Relaxed structures: Fm-3m BaO(100) on Cm InGa3N4(010) [wurtzite (11-20)]

4 cells of BaO(100) on 1 of InGa3N4(010), with [001] along [001]; the film is strained by +2.9% and −3.3% in the plane and +0.5% along its normal. The learned potential PET-MAD placed the film on the substrate, for up to three pairs of terminations. DFT then relaxed up to 6 Å on each side of the interface, with the rest of the substrate held and the rest of the film rigid, and the same atoms of each slab alone.

The interface (28 Ba, 42 Ga, 14 In, 56 N and 28 O atoms), relaxed in r2SCAN+rVV10:
168
Lattice="5.6767 0 0 0.0513 10.6655 0 0 0 53.76" pbc="T T F"
N 0.993 0.773 6.755
In 2.765 5.261 6.907
N 0.87 6.091 6.913
N 2.895 3.227 6.967
N 2.797 8.745 7.096
Ga 1.182 2.551 7.209
Ga 2.637 10.587 7.179
Ga 1.158 7.874 7.26
In 5.63 0.019 8.43
Ga 3.817 2.658 8.546
Ga 5.699 5.362 8.496
N 3.924 6.105 8.458
N 3.65 0.702 8.572
N 0.016 3.348 8.558
Ga 3.828 8.039 8.567
N 5.69 8.57 8.625
N 1.018 0.766 10.139
Ga 2.792 0.013 10.212
Ga 0.97 2.702 10.225
N 2.871 3.216 10.203
In 2.882 5.346 10.156
N 0.857 5.998 10.18
Ga 0.977 7.957 10.235
N 2.851 8.668 10.22
In 0.002 0 11.818
N 3.672 0.67 11.818
Ga 3.78 2.625 11.818
N 5.662 3.346 11.818
Ga 5.674 5.354 11.818
N 3.914 6.117 11.818
Ga 3.816 8.043 11.818
N 0.043 8.541 11.818
Ga 2.81 0.021 13.45
N 1.05 0.784 13.45
Ga 0.952 2.711 13.45
N 2.856 3.208 13.45
In 2.866 5.333 13.45
N 0.859 6.002 13.45
Ga 0.968 7.957 13.45
N 2.85 8.679 13.45
In 0.002 0 15.082
N 3.672 0.67 15.082
Ga 3.78 2.625 15.082
N 5.662 3.346 15.082
Ga 5.674 5.354 15.082
N 3.914 6.117 15.082
Ga 3.816 8.043 15.082
N 0.043 8.541 15.082
Ga 2.81 0.021 16.713
N 1.05 0.784 16.713
Ga 0.952 2.711 16.713
N 2.856 3.208 16.713
In 2.866 5.333 16.713
N 0.859 6.002 16.713
Ga 0.968 7.957 16.713
N 2.85 8.679 16.713
In 0.002 0 18.345
N 3.672 0.67 18.345
Ga 3.78 2.625 18.345
N 5.662 3.346 18.345
Ga 5.674 5.354 18.345
N 3.914 6.117 18.345
Ga 3.816 8.043 18.345
N 0.043 8.541 18.345
Ga 2.81 0.021 19.977
N 1.05 0.784 19.977
Ga 0.952 2.711 19.977
N 2.856 3.208 19.977
In 2.866 5.333 19.977
N 0.859 6.002 19.977
Ga 0.968 7.957 19.977
N 2.85 8.679 19.977
In 0.002 0 21.608
N 3.672 0.67 21.608
Ga 3.78 2.625 21.608
N 5.662 3.346 21.608
Ga 5.674 5.354 21.608
N 3.914 6.117 21.608
Ga 3.816 8.043 21.608
N 0.043 8.541 21.608
Ga 2.81 0.021 23.24
N 1.05 0.784 23.24
Ga 0.952 2.711 23.24
N 2.856 3.208 23.24
In 2.866 5.333 23.24
N 0.859 6.002 23.24
Ga 0.968 7.957 23.24
N 2.85 8.679 23.24
N 3.685 0.675 24.846
N 5.65 3.346 24.825
N 5.716 8.555 24.835
In 0.022 0.015 24.908
Ga 3.774 2.631 24.861
Ga 5.675 5.354 24.871
N 3.914 6.116 24.885
Ga 3.821 8.044 24.865
Ga 0.931 2.725 26.447
Ga 2.859 0.023 26.487
N 2.807 3.236 26.482
In 2.878 5.351 26.548
N 0.875 6.025 26.516
Ga 0.959 7.978 26.463
N 2.832 8.684 26.512
N 1.095 0.795 26.571
N 5.57 3.392 27.916
N 3.752 0.714 28.019
Ga 3.813 2.61 28.027
N 5.678 8.602 27.984
Ga 5.638 5.302 28.069
Ga 3.863 8.01 28.071
In 0.048 0.008 28.193
N 3.932 6.121 28.167
O 3.333 2.919 29.979
O 0.568 5.483 30.02
O 3.337 8.301 30.023
Ba 0.641 2.848 30.26
Ba 0.66 8.054 30.307
O 0.46 0.189 30.379
Ba 3.202 0.168 30.394
Ba 3.232 5.46 30.382
Ba 0.474 0.235 33.111
Ba 3.388 2.905 33.14
Ba 3.414 8.253 33.13
O 3.371 0.295 33.236
O 0.387 2.956 33.18
Ba 0.505 5.573 33.163
O 3.465 5.629 33.232
O 0.412 8.242 33.207
O 0.501 0.246 35.894
Ba 3.339 0.246 35.894
Ba 0.514 2.912 35.894
O 3.352 2.912 35.894
O 0.527 5.579 35.894
Ba 3.365 5.579 35.894
Ba 0.54 8.245 35.894
O 3.378 8.245 35.894
Ba 0.501 0.246 38.665
O 3.339 0.246 38.665
O 0.514 2.912 38.665
Ba 3.352 2.912 38.665
Ba 0.527 5.579 38.665
O 3.365 5.579 38.665
O 0.54 8.245 38.665
Ba 3.378 8.245 38.665
O 0.501 0.246 41.438
Ba 3.339 0.246 41.438
Ba 0.514 2.912 41.438
O 3.352 2.912 41.438
O 0.527 5.579 41.438
Ba 3.365 5.579 41.438
Ba 0.54 8.245 41.438
O 3.378 8.245 41.438
Ba 0.507 0.247 44.222
Ba 3.359 2.913 44.222
Ba 0.533 5.579 44.222
Ba 3.384 8.246 44.222
O 3.318 0.246 44.286
O 0.492 2.913 44.286
O 3.343 5.579 44.286
O 0.518 8.245 44.286
O 0.495 0.235 46.819
O 3.346 2.901 46.819
O 0.521 5.568 46.819
O 3.372 8.234 46.819
Ba 3.337 0.242 46.965
Ba 0.512 2.909 46.965
Ba 3.363 5.575 46.965
Ba 0.538 8.241 46.965

The strained slab of Fm-3m BaO(100) alone (28 Ba and 28 O atoms), relaxed in r2SCAN+rVV10:
56
Lattice="5.6767 0 0 0.0513 10.6655 0 0 0 30.24" pbc="T T F"
Ba 3.389 0.262 6.831
Ba 0.562 2.93 6.831
Ba 3.413 5.597 6.832
Ba 0.587 8.263 6.833
O 0.373 0.266 6.972
O 3.226 2.933 6.972
O 0.401 5.599 6.972
O 3.253 8.265 6.972
O 3.338 0.265 9.487
O 0.514 2.932 9.486
O 3.364 5.598 9.487
O 0.538 8.264 9.487
Ba 0.545 0.266 9.568
Ba 3.395 2.93 9.566
Ba 0.57 5.597 9.567
Ba 3.421 8.263 9.568
O 0.521 0.267 12.353
Ba 3.359 0.267 12.353
Ba 0.534 2.933 12.353
O 3.372 2.933 12.353
O 0.546 5.599 12.353
Ba 3.385 5.599 12.353
Ba 0.559 8.266 12.353
O 3.398 8.266 12.353
Ba 0.521 0.267 15.125
O 3.359 0.267 15.125
O 0.534 2.933 15.125
Ba 3.372 2.933 15.125
Ba 0.546 5.599 15.125
O 3.385 5.599 15.125
O 0.559 8.266 15.125
Ba 3.398 8.266 15.125
O 0.521 0.267 17.897
Ba 3.359 0.267 17.897
Ba 0.534 2.933 17.897
O 3.372 2.933 17.897
O 0.546 5.599 17.897
Ba 3.385 5.599 17.897
Ba 0.559 8.266 17.897
O 3.398 8.266 17.897
Ba 0.527 0.267 20.682
O 3.337 0.267 20.745
O 0.512 2.933 20.745
Ba 3.378 2.934 20.682
Ba 0.553 5.6 20.682
O 3.363 5.6 20.745
O 0.538 8.266 20.745
Ba 3.404 8.266 20.682
O 0.515 0.256 23.278
O 3.366 2.922 23.278
O 0.54 5.588 23.278
O 3.391 8.255 23.278
Ba 3.357 0.263 23.425
Ba 0.532 2.929 23.425
Ba 3.383 5.596 23.425
Ba 0.557 8.262 23.425
